Relaxed crystal structures

Rb2Te2 (P-62m), relaxed in r2SCAN+D3:
{"group": "P-62m", "cell": {"a": 9.916, "c": 6.596}, "sites": [["Rb", "3f", 0.319, 0, 0], ["Rb", "3g", 0.6529, 0, 0.5], ["Te", "2e", 0, 0, 0.2883], ["Te", "4h", "1/3", "2/3", 0.2129]]}
